Relaxed surfaces of ZnMg7O8 (Fm-3m)

Miller indices refer to the conventional cell with roughly a = 8.4 Å. A slab's termination, or an adsorbate's site, needn't be the most stable one. Unless it was free, the lattice is the bulk crystal's, which may come from another functional.

A (100) slab (21 Mg, 24 O and 3 Zn atoms), relaxed in r2SCAN with the first 16 atoms held:
48
Lattice="5.9576 0 0 0 5.9576 0 0 0 24.8734" pbc="T T F"
Mg 0 0 11.373
Mg 2.979 0 11.373
O 1.474 1.474 11.373
O 4.484 1.474 11.373
Mg 0 2.979 11.373
Zn 2.979 2.979 11.373
O 1.474 4.484 11.373
O 4.484 4.484 11.373
O 0 0 13.457
O 2.979 0 13.479
Mg 1.489 1.489 13.479
Mg 4.468 1.489 13.479
O 0 2.979 13.479
O 2.979 2.979 13.501
Mg 1.489 4.468 13.479
Mg 4.468 4.468 13.479
O 1.498 1.498 7.14
O 4.46 1.498 7.14
O 1.498 4.46 7.14
O 4.46 4.46 7.14
Zn 0 0 7.175
Mg 2.979 0 7.18
Mg 0 2.979 7.18
Mg 2.979 2.979 7.171
O 2.979 2.979 9.241
O 0 0 9.296
O 2.979 0 9.269
Mg 1.488 1.488 9.263
Mg 4.47 1.488 9.263
O 0 2.979 9.269
Mg 1.488 4.47 9.263
Mg 4.47 4.47 9.263
Zn 0 0 15.599
Mg 2.979 0 15.584
O 1.505 1.505 15.58
O 4.453 1.505 15.58
Mg 0 2.979 15.584
Mg 2.979 2.979 15.596
O 1.505 4.453 15.58
O 4.453 4.453 15.58
O 2.979 0 17.697
Mg 1.489 1.489 17.662
Mg 4.469 1.489 17.662
O 0 2.979 17.697
O 2.979 2.979 17.714
Mg 1.489 4.469 17.662
Mg 4.469 4.469 17.662
O 0 0 17.753

A (100) slab (21 Mg, 24 O and 3 Zn atoms), relaxed in r2SCAN:
48
Lattice="5.9576 0 0 0 5.9576 0 0 0 26.958" pbc="T T F"
O 0 0 7.082
O 2.979 0 7.097
Mg 4.465 1.002 7.077
Mg 1.493 4.955 7.077
Mg 0 0 9.12
Mg 2.979 0 9.132
O 4.499 1.537 9.078
O 1.458 4.421 9.078
O 1.498 1.542 9.345
Zn 2.979 2.979 9.332
O 4.46 4.415 9.345
Mg 0 2.979 9.35
O 0 0 11.303
O 2.979 0 11.347
Mg 1.492 1.475 11.365
Mg 4.468 1.473 11.376
O 0 2.979 11.397
O 2.979 2.979 11.422
Mg 1.489 4.484 11.376
Mg 4.465 4.483 11.365
Zn 0 0 13.479
Mg 2.979 0 13.479
O 1.501 1.492 13.485
O 4.456 1.492 13.473
Mg 0 2.979 13.479
Mg 2.979 2.979 13.479
O 1.501 4.466 13.473
O 4.456 4.466 13.485
O 2.979 2.979 15.536
O 2.979 0 15.611
Mg 1.489 1.473 15.582
Mg 4.465 1.475 15.593
O 0 2.979 15.561
Mg 1.492 4.483 15.593
Mg 4.468 4.484 15.582
O 0 0 15.655
O 4.46 1.542 17.613
Mg 0 2.979 17.608
Zn 2.979 2.979 17.626
O 1.498 4.415 17.613
Mg 0 0 17.838
Mg 2.979 0 17.826
O 1.458 1.537 17.88
O 4.499 4.421 17.88
O 0 0 19.876
O 2.979 0 19.861
Mg 1.493 1.002 19.881
Mg 4.465 4.955 19.881

A (210) slab (42 Mg, 48 O and 6 Zn atoms), relaxed in r2SCAN with the first 32 atoms held:
96
Lattice="8.4253 0 0 -4.2127 9.4198 0 0 0 24.7109" pbc="T T F"
O 4.213 3.748 10.928
O 0 3.787 10.947
Mg 2.106 3.768 10.938
Mg 6.319 3.768 10.938
O -2.106 8.478 10.938
Mg 0 8.478 10.938
O 2.106 8.478 10.938
Mg 4.213 8.478 10.938
O 0 0.932 11.899
Mg 2.106 0.942 11.88
Mg 6.319 0.942 11.88
O 4.213 0.952 11.86
O -2.085 5.652 11.88
Mg 0 5.652 11.88
O 2.085 5.652 11.88
Zn 4.213 5.652 11.88
Mg 0 2.826 12.822
O 2.106 2.826 12.822
Mg 4.213 2.826 12.822
O 6.319 2.826 12.822
Mg -2.106 7.536 12.822
O 0 7.516 12.812
Mg 2.106 7.536 12.822
O 4.213 7.555 12.831
O 0 4.72 13.744
Mg 0 0 13.764
O 2.085 0 13.764
Zn 4.213 0 13.764
O 6.341 0 13.764
Mg -2.106 4.71 13.764
Mg 2.106 4.71 13.764
O 4.213 4.7 13.783
O 2.103 1.094 7.179
O 6.323 1.094 7.179
O 0 5.814 7.16
O 4.213 5.794 7.165
Mg 0 1.132 7.269
Mg 4.213 1.113 7.253
Mg -2.11 5.851 7.258
Mg 2.11 5.851 7.258
Mg 2.108 2.786 8.21
O 4.213 2.824 8.189
Mg 6.317 2.786 8.21
O 0 2.858 8.163
O -2.142 7.54 8.195
Zn 0 7.504 8.181
O 2.142 7.54 8.195
Mg 4.213 7.491 8.194
Mg 0 4.712 8.95
Mg 4.213 4.697 8.937
Mg -2.111 9.404 8.936
Mg 2.111 9.404 8.936
O 2.103 4.699 8.966
O 6.322 4.699 8.966
O 0 9.405 8.971
O 4.213 9.384 8.95
Zn 0 1.901 10.03
O 2.131 1.871 10.031
Mg 4.213 1.892 10.023
O 6.294 1.871 10.031
Mg -2.107 6.603 10.032
O 0 6.571 10.047
Mg 2.107 6.603 10.032
O 4.213 6.585 10.014
O 0 1.875 14.662
Mg 2.099 1.876 14.67
O 4.213 1.912 14.678
Mg 6.326 1.876 14.67
O -2.102 6.604 14.675
Mg 0 6.58 14.676
O 2.102 6.604 14.675
Mg 4.213 6.589 14.665
O 2.133 3.775 15.749
O 6.293 3.775 15.749
O 4.213 8.495 15.688
Zn 0 3.763 15.823
Mg 4.213 3.761 15.776
Mg -2.115 8.482 15.763
O 0 8.465 15.794
Mg 2.115 8.482 15.763
O 2.105 0.931 16.498
O 6.321 0.931 16.498
Mg 0 0.961 16.5
Mg 4.213 0.968 16.482
O 4.213 5.631 16.494
Mg -2.123 5.684 16.496
O 0 5.656 16.538
Mg 2.123 5.684 16.496
Mg 2.112 2.617 17.452
O 4.213 2.65 17.537
Mg 6.313 2.617 17.452
Mg 0 7.343 17.478
Zn 4.213 7.342 17.457
O -2.137 7.376 17.538
O 2.137 7.376 17.538
O 0 2.643 17.571

A (311) slab (35 Mg, 40 O and 5 Zn atoms), relaxed in r2SCAN with the first 28 atoms held:
80
Lattice="5.9576 0 0 -2.9788 9.8796 0 0 0 27.0282" pbc="T T F"
Mg 0 3.593 11.612
Mg 2.979 3.593 11.612
Mg -1.489 8.532 11.612
Mg 1.489 8.532 11.612
O 0 0 12.247
O -1.474 4.926 12.241
O 1.474 4.926 12.241
O 0 9.87 12.267
Mg 1.489 1.347 12.882
Mg 4.468 1.347 12.882
Mg 0 6.287 12.882
Zn 2.979 6.287 12.882
O 0 2.704 13.498
O 2.979 2.694 13.517
O -1.474 7.648 13.524
O 1.474 7.648 13.524
Mg 1.489 4.042 14.152
Mg 4.468 4.042 14.152
Mg 0 8.981 14.152
Mg 2.979 8.981 14.152
O 1.505 0.435 14.781
O 4.453 0.435 14.781
O 0 5.389 14.788
O 2.979 5.38 14.807
Zn 0 1.796 15.423
Mg 2.979 1.796 15.423
Mg -1.489 6.736 15.423
Mg 1.489 6.736 15.423
O 1.415 4.429 7.207
O 2.983 9.366 7.203
Zn 0.082 5.578 7.81
Mg 2.809 5.6 7.847
Mg 4.606 0.649 7.87
Mg 1.343 0.677 7.853
O 2.989 1.751 8.3
O -1.462 6.635 8.343
O -0.023 1.926 8.569
O 1.492 6.878 8.564
Mg 1.453 3.271 8.846
Mg 2.978 8.209 8.8
Mg 4.469 3.123 9.181
Mg 0.01 8.043 9.176
O 3.006 4.485 9.636
O -1.464 9.403 9.631
O 1.462 9.468 9.677
O -0.032 4.511 9.754
Zn 2.953 0.921 10.324
Mg -1.503 5.839 10.338
Mg 0.011 0.925 10.379
Mg 1.494 5.863 10.373
O 1.495 2.252 10.993
O 4.469 2.264 11.014
O -0.013 7.192 11.002
O 2.996 7.197 10.958
O 1.487 3.156 16.048
O 4.465 3.15 16.035
O 0.016 8.086 16.014
O 2.97 8.085 16.047
Mg 0.011 4.472 16.696
Mg 2.962 4.458 16.663
Mg -1.498 9.408 16.656
Mg 1.519 9.417 16.713
O 3.023 0.851 17.338
O -1.491 5.772 17.321
O -0.021 0.893 17.422
O 1.442 5.844 17.378
Mg 4.476 2.273 17.851
Zn -0.013 7.183 17.851
Mg 1.503 2.125 18.233
Mg 2.962 7.083 18.226
O 2.997 3.465 18.477
O -1.448 8.387 18.481
O -0.015 3.67 18.671
O 1.531 8.638 18.7
Mg 1.626 4.732 19.182
Mg 4.329 4.766 19.151
Mg -2.796 9.665 19.214
Mg -0.103 9.666 19.155
O 1.538 0.961 19.833
O 2.97 5.92 19.817

A (110) slab (28 Mg, 32 O and 4 Zn atoms), relaxed in r2SCAN with the first 32 atoms held:
64
Lattice="5.9576 0 0 0 8.4253 0 0 0 24.7612" pbc="T T F"
Zn 0 0 10.139
Mg 2.979 0 10.139
O 0 2.128 10.139
O 2.979 2.106 10.139
Mg 0 4.213 10.139
Mg 2.979 4.213 10.139
O 0 6.297 10.139
O 2.979 6.319 10.139
O 1.505 0 11.644
O 4.453 0 11.644
Mg 1.489 2.106 11.628
Mg 4.468 2.106 11.628
O 1.474 4.213 11.613
O 4.484 4.213 11.613
Mg 1.489 6.319 11.628
Mg 4.468 6.319 11.628
Mg 0 0 13.118
Mg 2.979 0 13.118
O 0 2.106 13.118
O 2.979 2.085 13.118
Mg 0 4.213 13.118
Zn 2.979 4.213 13.118
O 0 6.319 13.118
O 2.979 6.341 13.118
O 1.505 0 14.592
O 4.453 0 14.592
Mg 1.489 2.106 14.607
Mg 4.468 2.106 14.607
O 1.474 4.213 14.622
O 4.484 4.213 14.622
Mg 1.489 6.319 14.607
Mg 4.468 6.319 14.607
Mg 2.979 0 7.245
O 0 2.09 7.215
O 2.979 2.162 7.196
O 0 6.336 7.215
O 2.979 6.263 7.196
Mg 0 0 7.3
Mg 0 4.213 7.258
Zn 2.979 4.213 7.256
O 1.526 0 8.581
O 4.432 0 8.581
Mg 1.488 2.122 8.57
Mg 4.469 2.122 8.57
O 1.466 4.213 8.649
O 4.491 4.213 8.649
Mg 1.488 6.303 8.57
Mg 4.469 6.303 8.57
O 0 2.144 16.135
O 2.979 2.103 16.127
O 0 6.281 16.135
O 2.979 6.322 16.127
Zn 0 0 16.222
Mg 2.979 0 16.16
Mg 0 4.213 16.189
Mg 2.979 4.213 16.168
Mg 1.491 2.115 17.461
Mg 4.467 2.115 17.461
O 1.497 4.213 17.548
O 4.461 4.213 17.548
Mg 1.491 6.311 17.461
Mg 4.467 6.311 17.461
O 1.508 0 17.568
O 4.449 0 17.568
